Relaxed structures: amorphous Zn33Mg30In29Hf8 oxide

A learned potential made each cell by melting and quenching, and DFT then relaxed it at 0 K.

A cell of the glass, with its volume free (Hf4In12Mg13O53Zn14), relaxed in r2SCAN+rVV10:
96
Lattice="10.6216 0 0 0 10.6216 0 0 0 10.6216" pbc="T T T"
Zn 3.627 3.312 0
O 1.814 3.109 0.122
O 9.242 8.048 0.267
O 1.746 8.358 0.333
Mg 5.246 0.94 0.478
Mg 6.137 3.706 0.527
O 5.995 7.021 0.72
Zn 2.905 9.816 0.684
O 7.231 0.813 0.765
O 9.782 2.766 0.754
Mg 8.525 9.907 0.789
Mg 0.832 1.628 0.947
In 8.022 6.446 1.254
Hf 0.797 6.852 1.349
O 10.304 10.541 1.308
O 4.802 2.59 1.532
Mg 4.21 6.11 1.473
In 5.669 8.823 1.599
O 7.519 4.23 1.78
O 2.285 5.741 1.875
O 9.87 5.698 2.144
O 2.355 0.327 2.155
O 7.575 9.241 2.361
O 5.158 0.111 2.477
Hf 9.507 3.61 2.52
O 4.134 7.971 2.788
Zn 0.617 9.895 2.835
In 7.189 0.731 2.852
O 0.822 3.218 2.951
O 4.677 5.125 3.109
O 0.781 7.983 3.056
O 7.399 6.637 3.261
Zn 3.503 9.705 3.349
O 8.902 1.805 3.433
In 4.278 1.867 3.427
Hf 6.612 4.683 3.557
In 2.384 4.718 3.705
Zn 1.149 1.788 4.108
O 6.119 2.693 4.218
Zn 9.355 6.206 4.182
Mg 7.459 8.532 4.174
O 8.561 4.28 4.331
Zn 4.769 6.88 4.438
O 0.698 0.075 4.616
O 2.835 2.871 4.609
Zn 1.607 7.279 4.735
O 0.569 5.572 4.756
O 3.842 0.176 4.896
O 7.161 10.611 4.855
O 3.188 6.092 5.312
O 8.902 7.836 5.322
In 8.162 1.838 5.376
O 6.144 5.471 5.355
O 5.902 8.197 5.433
Mg 10.223 9.309 5.719
Mg 5.471 10.109 5.77
Zn 5.814 3.685 6.021
O 1.414 8.608 6.028
Mg 2.255 10.427 6.022
In 7.248 6.847 6.537
O 9.304 0.307 6.615
Zn 2.559 3.07 6.604
Zn 0.183 5.226 6.576
O 1.622 1.474 7.001
O 7.228 2.723 6.95
O 4.343 3.47 7.212
In 3.906 5.581 7.346
O 9.123 5.677 7.405
O 1.688 4.593 7.624
O 5.859 10.581 7.697
O 3.084 9.908 7.763
O 6.09 5.616 7.854
Zn 2.021 8.198 7.854
In 7.832 10.104 7.878
In 10.49 1.266 8.087
O 7.725 8.093 8.232
Mg 5.679 2.107 8.254
Mg 7.893 4.161 8.349
O 3.705 7.336 8.356
O 0.073 8.391 8.354
O 9.662 3.077 8.592
Mg 4.613 9.146 8.629
Zn 2.827 0.934 8.694
Hf 9.333 6.962 9.016
O 9.021 0.173 9.442
In 0.603 4.101 9.528
O 4.276 1.734 9.559
O 6.889 2.934 9.566
Zn 5.91 6.134 9.633
O 1.175 0.68 9.706
O 8.001 5.671 9.899
O 0.261 6.045 10.064
In 0.212 9.513 10.114
Mg 8.416 1.98 10.261
O 4.673 4.913 10.567
O 4.662 9.676 10.551

A cell of the glass, with its volume free (Hf3In14Mg14O56Zn15), relaxed in r2SCAN+rVV10:
102
Lattice="10.8517 0 0 0 10.8517 0 0 0 10.8517" pbc="T T T"
O 1.568 5.506 0.038
O 7.837 8.54 0.042
Mg 6.114 4.858 0.143
O 8.079 0.882 0.229
O 5.55 9.878 0.382
O 3.831 7.608 0.691
Mg 1.242 3.667 0.969
O 6.509 6.478 1.086
In 4.555 2.487 1.248
O 9.819 3.691 1.31
Zn 8.422 7.053 1.296
Hf 7.414 9.986 1.342
O 10.445 1.154 1.589
O 6.437 3.338 1.639
In 2.046 6.682 1.738
O 2.174 10.607 1.681
In 4.076 9.674 1.842
In 8.444 2.114 1.938
O 2.704 2.829 2.055
O 0.629 8.054 2.098
In 0.12 10.105 2.17
O 8.982 9.252 2.516
O 4.491 0.806 2.6
In 5.357 7.06 2.656
O 1.027 4.87 2.776
O 6.32 9.022 2.807
O 3.573 5.876 2.901
O 9.233 6.31 2.872
O 7.421 0.609 3.035
Mg 2.545 1.09 3.212
Zn 6.55 4.119 3.433
Hf 9.971 4.606 3.358
O 3.857 8.434 3.559
In 2.86 4.116 3.737
O 8.415 3.211 3.752
Zn 5.833 1.36 3.888
In 10.351 7.837 3.897
O 6.378 5.886 3.971
Mg 7.801 9.672 4.256
O 0.173 9.961 4.273
O 4.986 3.214 4.393
Zn 3.025 7.015 4.613
O 2.157 2.459 4.712
O 2.906 10.787 4.878
O 1.146 7.381 5.207
In 4.615 9.632 5.181
Zn 8.485 1.996 5.281
O 10.088 4.795 5.319
Mg 7.139 6.93 5.344
O 8.861 7.871 5.313
Mg 1.683 9.35 5.494
O 3.096 5.295 5.602
O 5.41 0.754 5.728
O 6.437 8.801 5.659
O 8.358 0.092 5.768
Mg 10.325 0.145 5.798
Mg 3.594 1.57 5.756
Zn 4.892 4.549 5.872
O 10.355 2.092 6.219
Zn 1.33 2.934 6.354
O 3.365 8.386 6.384
O 6.026 5.935 6.595
O 7.78 3.132 6.764
Zn 9.593 7.196 6.943
Mg 6.247 1.924 7.036
In 1.781 6.265 6.996
O 0.63 10.052 7.023
Hf 9.766 3.889 7.161
In 7.214 9.817 7.346
O 2.639 1.891 7.474
O 0.897 4.445 7.534
O 5.03 3.399 7.6
O 8.789 5.596 7.79
Mg 5.146 7.115 7.796
In 6.817 4.671 8.049
Zn 1.681 0.357 8.083
O 8.745 8.655 8.141
O 0.348 7.337 8.21
Zn 3.289 8.748 8.323
O 6.564 0.623 8.421
O 3.285 6.754 8.477
O 5.459 8.883 8.568
Mg 10.585 9.228 8.552
In 3.487 2.918 9.114
O 9.794 3.06 9.095
O 6.261 6.348 9.325
Zn 8.118 7.214 9.34
O 3.071 10.359 9.251
Mg 5.045 10.628 9.474
Zn 0.225 6.243 9.777
O 0.345 10.636 9.762
Zn 6.848 1.847 9.914
O 7.236 3.723 9.873
O 4.783 1.614 10.229
Zn 3.422 6.009 10.231
O 1.681 2.282 10.339
In 10.312 1.544 10.353
Zn 9.039 4.307 10.437
O 9.326 6.206 10.538
Mg 5.807 7.937 10.547
O 4.238 4.294 10.584
Mg 2.049 0.352 10.701

A cell of the glass, with its volume free (Hf4In12Mg13O54Zn15), relaxed in r2SCAN+rVV10:
98
Lattice="10.7946 0 0 0 10.7946 0 0 0 10.7946" pbc="T T T"
Zn 4.743 9.847 0.007
O 7.273 9.002 0.062
O 4.235 1.005 0.201
O 1.757 3.684 0.216
O 1.343 6.566 0.191
O 9.065 3.362 0.308
O 3.168 8.784 0.304
O 10.633 8.844 0.48
O 0.923 1.163 0.754
Mg 10.312 10.7 0.791
Mg 0.071 2.984 0.865
Zn 7.422 7.212 0.858
O 6.97 5.431 1.199
O 3.544 5.505 1.151
O 8.552 0.662 1.313
O 6.021 2.854 1.306
In 10.408 6.922 1.376
Mg 2.811 7.303 1.514
Mg 7.773 3.659 1.714
O 5.583 10.154 1.919
In 5.189 4.756 2.014
Hf 7.58 9.933 2.01
Mg 2.299 4.262 2.145
In 4.753 1.404 2.25
O 8.525 8.187 2.338
Zn 1.518 1.157 2.635
O 0.731 3.11 2.736
O 3.742 3.162 2.923
O 1.159 7.65 2.854
O 9.639 5.749 2.957
O 3.152 0.237 3.171
O 3.914 7.532 3.183
Mg 4.321 9.416 3.225
O 0.012 0.227 3.442
O 8.094 3.367 3.635
Zn 9.992 4.022 3.6
Zn 0.423 9.222 3.681
Zn 7.666 1.584 3.999
O 2.161 5.134 4.006
O 5.647 5.069 4.039
Mg 8.893 7.244 4.003
O 7.88 10.511 4.003
O 5.691 1.565 4.204
Hf 2.398 7.045 4.474
Zn 1.492 3.497 4.645
In 4.775 3.341 4.813
Zn 5.398 7.351 4.835
O 5.084 9.312 5.007
Zn 2.868 0.051 5.12
Zn 10.779 1.174 5.143
In 7.451 4.813 5.146
O 7.304 6.976 5.099
O 1.938 9.125 5.144
O 9.913 8.436 5.178
O 10.347 3.106 5.307
O 1.896 1.811 5.488
Mg 5.623 0.219 5.644
In 8.549 9.881 5.947
O 3.817 6.829 5.972
O 1.143 6.703 6.148
O 6.395 3.491 6.429
O 3.702 3.982 6.429
O 3.99 0.822 6.634
O 10.518 10.612 6.567
O 7.191 0.448 6.737
O 8.815 5.397 6.671
Hf 0.633 8.546 6.671
Mg 2.461 5.49 6.977
Zn 7.748 6.996 7.117
In 10.122 3.951 7.225
Hf 2.727 2.419 7.323
O 1.341 3.913 7.611
Zn 7.329 2.244 7.741
O 8.015 8.804 7.766
O 6.055 6.53 7.871
In 4.334 7.689 7.888
In 5.239 4.616 8.01
O 2.406 8.796 7.957
Zn 3.393 10.462 8.094
O 9.311 2.365 8.246
Zn 10.55 0.772 8.269
O 10.748 8.172 8.499
Mg 6.781 10.242 8.506
O 1.814 0.985 8.556
O 3.457 5.877 8.639
O 4.967 9.528 8.797
O 3.947 2.895 8.948
O 6.692 3.872 9.287
O 6.823 1.155 9.38
In 9.087 8.666 9.66
O 9.598 10.785 9.703
In 1.489 8.403 9.939
Zn 8.044 4.904 10.148
Mg 8.514 1.606 10.208
Mg 5.571 2.38 10.164
Mg 2.571 5.239 10.237
In 2.493 1.863 10.378
O 8.97 6.598 10.472

A cell of the glass, with its volume free (Hf3In14Mg14O56Zn15), relaxed in r2SCAN+rVV10:
102
Lattice="10.7752 0 0 0 10.7752 0 0 0 10.7752" pbc="T T T"
O 10.655 7.618 0.002
Zn 3.477 8.379 0.082
O 8.917 5.399 0.367
O 0.373 2.698 0.488
O 2.825 0.867 0.722
Zn 2.013 3.595 0.686
Mg 1.429 6.621 0.83
Mg 4.698 5.286 0.931
O 5.08 9.159 0.902
O 6.073 1.141 0.962
O 8.194 8.412 1.055
O 8.669 2.227 1.161
Zn 6.373 7.669 1.167
Zn 9.78 3.977 1.329
O 10.738 10.39 1.341
In 4.269 2.211 1.43
Mg 9.391 6.865 1.658
Mg 10.332 1.451 1.844
O 2.251 8.274 1.818
Zn 2.006 10.401 1.882
Zn 7.073 2.495 2.107
O 5.678 3.851 2.052
O 0.276 5.74 2.147
Zn 9.167 9.68 2.435
Zn 5.72 10.461 2.377
O 2.779 3.637 2.477
O 5.176 6.629 2.506
O 10.418 3.07 3.098
Zn 3.679 7.683 3.059
O 4.414 1.042 3.228
O 7.84 6.347 3.237
O 7.283 9.642 3.293
In 1.056 4.514 3.584
O 10.051 8.248 3.573
In 6.181 5.134 3.666
Zn 1.168 8.38 3.671
O 9.831 0.388 3.848
O 1.955 10.208 3.791
O 7.212 1.936 3.957
Mg 6.665 7.918 4.084
Mg 3.591 3.02 4.198
O 4.759 8.927 4.199
Zn 9.316 6.599 4.487
In 9.168 2.303 4.577
Zn 7.132 0.12 4.721
O 2.475 7.281 4.691
Hf 3.743 10.679 4.812
Mg 0.809 0.643 4.89
O 5.158 3.915 4.996
O 2.363 4.252 5.193
O 10.635 5.46 5.19
Mg 9.417 9.46 5.208
O 2.638 1.561 5.271
O 5.822 6.61 5.498
Zn 6.32 2.518 5.627
O 5.469 0.422 5.701
O 8.272 7.856 5.653
O 8.289 3.645 5.921
O 10.721 2.176 6.084
In 4.195 7.951 6.126
In 1.68 6.002 6.211
O 0.223 10.068 6.222
O 8.201 10.706 6.388
O 3.079 9.655 6.541
Mg 10.07 4.193 6.574
Mg 4.936 4.964 6.663
In 2.138 2.755 6.873
Hf 7.12 7.201 7.116
O 3.538 6.33 7.309
O 5.867 8.672 7.448
In 9.924 0.63 7.509
O 6.341 2.175 7.496
In 6.259 0.06 7.614
O 1.024 4.365 7.642
O 0.741 7.21 7.661
In 1.376 9.166 7.699
Mg 7.817 3.325 7.832
O 3.842 3.704 7.811
O 6.6 5.34 7.795
O 1.391 1.56 8.484
O 9.281 4.662 8.454
O 9.12 2.02 8.786
O 8.307 7.221 8.822
O 10.298 9.819 8.921
O 4.629 0.738 9.041
Mg 5.092 2.719 8.977
In 2.979 5.195 9.08
In 10.41 6.295 9.172
In 0.078 3.142 9.272
O 7.326 10.567 9.514
Mg 2.748 0.602 9.57
O 2.303 9.424 9.621
O 6.865 3.403 9.774
Hf 7.456 5.292 9.773
In 8.646 8.998 9.906
O 1.137 5.039 10.171
Mg 7.785 1.675 10.289
Zn 5.522 10.529 10.414
O 3.863 3.657 10.586
Zn 0.594 9.449 10.599
O 6.056 6.262 10.669
O 3.276 6.454 10.772

A cell of the glass, with its volume free (Hf4In12Mg13O54Zn15), relaxed in r2SCAN+rVV10:
98
Lattice="10.6482 0 0 0 10.6482 0 0 0 10.6482" pbc="T T T"
In 2.351 3.872 0.013
O 4.22 10.352 0.006
Zn 1.944 6.711 0.341
O 6.831 9.674 0.345
O 6.601 1.813 0.629
In 2.396 9.468 0.632
O 9.33 3.257 0.763
Mg 4.964 6.161 0.879
O 0.756 5.274 1.009
Mg 5.207 3.272 1.091
Zn 9.814 6.474 1.056
Mg 8.519 9.465 1.247
Mg 5.527 0.243 1.434
O 9.535 0.501 1.365
O 1.35 2.516 1.39
O 3.728 4.673 1.479
O 10.048 8.277 1.549
O 2.997 7.666 1.587
In 8.163 2.062 2.054
Zn 2.755 1.501 2.157
O 6.23 6.55 2.266
O 1.882 10.449 2.449
O 4.553 1.769 2.538
O 6.737 3.717 2.46
In 0.066 4.044 2.562
O 4.672 9.618 2.82
Zn 0.083 0.512 2.95
O 9.338 5.908 3.04
O 7.909 8.896 3.074
Mg 3.16 5.063 3.273
Mg 2.814 8.542 3.367
O 9.91 2.346 3.459
In 7.395 5.349 3.546
In 5.96 8.167 3.474
Hf 9.749 7.987 3.586
O 7.349 1.193 3.767
In 5.879 2.671 4.115
O 1.321 4.765 4.1
O 1.007 7.911 4.067
Zn 4.231 0.166 4.26
O 10.018 10.026 4.324
O 3.584 6.757 4.357
O 4.37 4.106 4.596
Mg 7.969 10.159 4.589
O 6.36 6.524 5.003
Mg 8.825 2.122 5.107
O 2.877 9.714 5.066
O 7.598 3.806 5.168
Mg 1.782 6.519 5.158
O 6.216 9.295 5.355
Mg 0.955 9.536 5.483
O 4.83 1.51 5.55
O 8.988 7.838 5.551
Hf 4.68 5.813 5.814
Zn 0.685 4.258 5.971
O 8.023 0.632 6.279
O 10.077 2.887 6.416
In 3.588 3.144 6.394
O 2.506 5.055 6.441
Zn 7.169 7.797 6.381
Zn 3.509 8.812 6.598
O 1.507 7.814 6.731
In 5.971 0.193 6.808
Zn 10.243 7.286 6.924
In 8.329 4.354 7.079
O 0.392 10.523 7.159
O 10.197 5.4 7.305
O 4.303 7.137 7.262
O 2.51 1.829 7.431
O 5.076 4.376 7.351
Zn 0.564 1.838 7.589
O 7.301 6.239 7.668
In 8.998 10.172 7.705
O 4.293 9.9 7.962
Zn 2.529 6.701 8.082
O 7.067 9.118 8.096
O 5.766 1.312 8.543
O 9.786 8.411 8.521
Zn 0.98 9.358 8.594
O 7.667 3.37 8.75
Zn 5.654 5.949 8.721
Mg 5.612 3.281 8.929
Zn 8.378 7.208 8.958
In 3.496 0.959 9.059
Mg 0.053 4.955 9.215
O 9.228 0.852 9.289
O 0.586 3.047 9.299
O 1.986 5.494 9.405
Hf 5.581 9.177 9.547
Zn 7.449 1.491 9.566
O 2.036 8.209 9.619
O 1.474 0.359 9.999
O 5.153 7.348 9.97
O 3.97 2.725 10.078
O 9.055 5.826 10.084
O 5.923 4.719 10.348
Mg 7.873 4.311 10.47
Hf 10.568 1.637 10.589

A cell of the glass, with its volume free (Hf3In14Mg14O56Zn15), relaxed in r2SCAN+rVV10:
102
Lattice="10.7169 0 0 0 10.7169 0 0 0 10.7169" pbc="T T T"
O 5.479 0.091 0.122
O 1.128 6.339 0.184
O 3.13 9.015 0.531
Zn 2.484 4.866 0.632
Zn 9.521 1.62 0.741
In 5.53 6.232 0.796
Zn 7.144 9.786 0.81
O 2.471 1.008 1.023
O 5.129 3.038 1.054
Zn 10.32 4.57 1.152
Zn 8.448 7.022 1.171
O 0.137 9.177 1.326
Mg 4.377 1.265 1.42
In 7.171 3.063 1.456
Zn 4.732 9.214 1.505
O 7.211 5.354 1.65
Mg 1.911 9.958 1.724
Zn 0.716 7.325 1.778
O 7.86 0.593 1.926
O 1.331 4.086 2.004
O 9.112 3.428 2.185
O 7.979 8.622 2.19
O 4.107 5.36 2.339
O 10.405 1.06 2.374
O 9.874 6.246 2.391
O 5.246 7.655 2.452
Mg 9.472 10.004 2.508
In 1.531 2.005 2.623
O 4.935 10.63 2.884
O 2.073 7.802 3.17
O 3.524 2.274 3.303
Mg 8.391 4.982 3.28
In 4.863 3.773 3.359
O 6.623 2.715 3.469
O 1.954 10.645 3.639
In 6.754 0.509 3.744
Hf 3.763 6.852 3.658
Mg 6.77 8.029 3.682
Mg 9.555 2.332 3.783
Zn 1.215 4.658 3.887
Mg 9.765 7.146 4.168
O 10.007 9.114 4.323
O 0.666 2.814 4.434
O 7.907 6.571 4.403
In 3.717 0.593 4.516
Zn 1.353 9.121 4.582
O 2.914 5.319 4.767
O 8.471 1.078 4.894
O 8.707 3.84 4.943
O 0.216 5.86 5.07
O 5.117 7.361 5.058
O 7.088 9.479 5.06
O 5.601 4.266 5.525
O 5.592 1.267 5.608
In 7.162 2.704 5.823
Hf 9.045 10.047 5.785
In 6.716 6.027 5.986
Zn 1.066 1.871 6.072
Zn 3.721 3.966 6.107
O 1.49 8.205 6.226
O 3.763 10.009 6.167
O 3.032 2.131 6.262
Mg 1.841 6.263 6.286
Mg 5.486 8.945 6.356
In 9.925 4.641 6.459
O 10.539 0.407 6.678
O 8.918 8.657 7.253
Hf 4.366 0.966 7.375
O 8.125 5.223 7.361
Zn 10.682 7.904 7.418
O 0.346 3.154 7.463
O 3.164 5.222 7.482
O 6.181 7.367 7.5
Mg 2.365 9.354 7.599
O 8.05 2.229 7.742
O 0.44 5.945 7.794
O 5.823 10.225 7.997
Mg 9.944 1.661 8.148
Zn 1.662 4.266 8.43
In 4.627 6.34 8.534
O 3.612 8.155 8.521
O 2.941 0.305 8.644
O 5.274 2.292 8.566
In 7.498 8.264 8.865
O 0.937 8.645 8.965
In 7.859 4.081 9.092
In 6.832 0.964 9.237
O 5.981 4.952 9.563
Mg 10.419 6.225 9.59
Zn 4.417 9.591 9.63
O 8.191 10.116 9.779
O 10.663 1.004 9.887
Mg 1.939 1.44 9.941
O 2.558 3.385 9.888
Zn 4.57 3.506 9.926
O 9.648 4.54 10.06
O 9.085 7.543 10.089
Mg 2.406 7.647 10.071
In 10.224 9.576 10.085
O 7.929 2.349 10.396
O 3.735 6.091 10.442
O 6.123 8.047 10.476
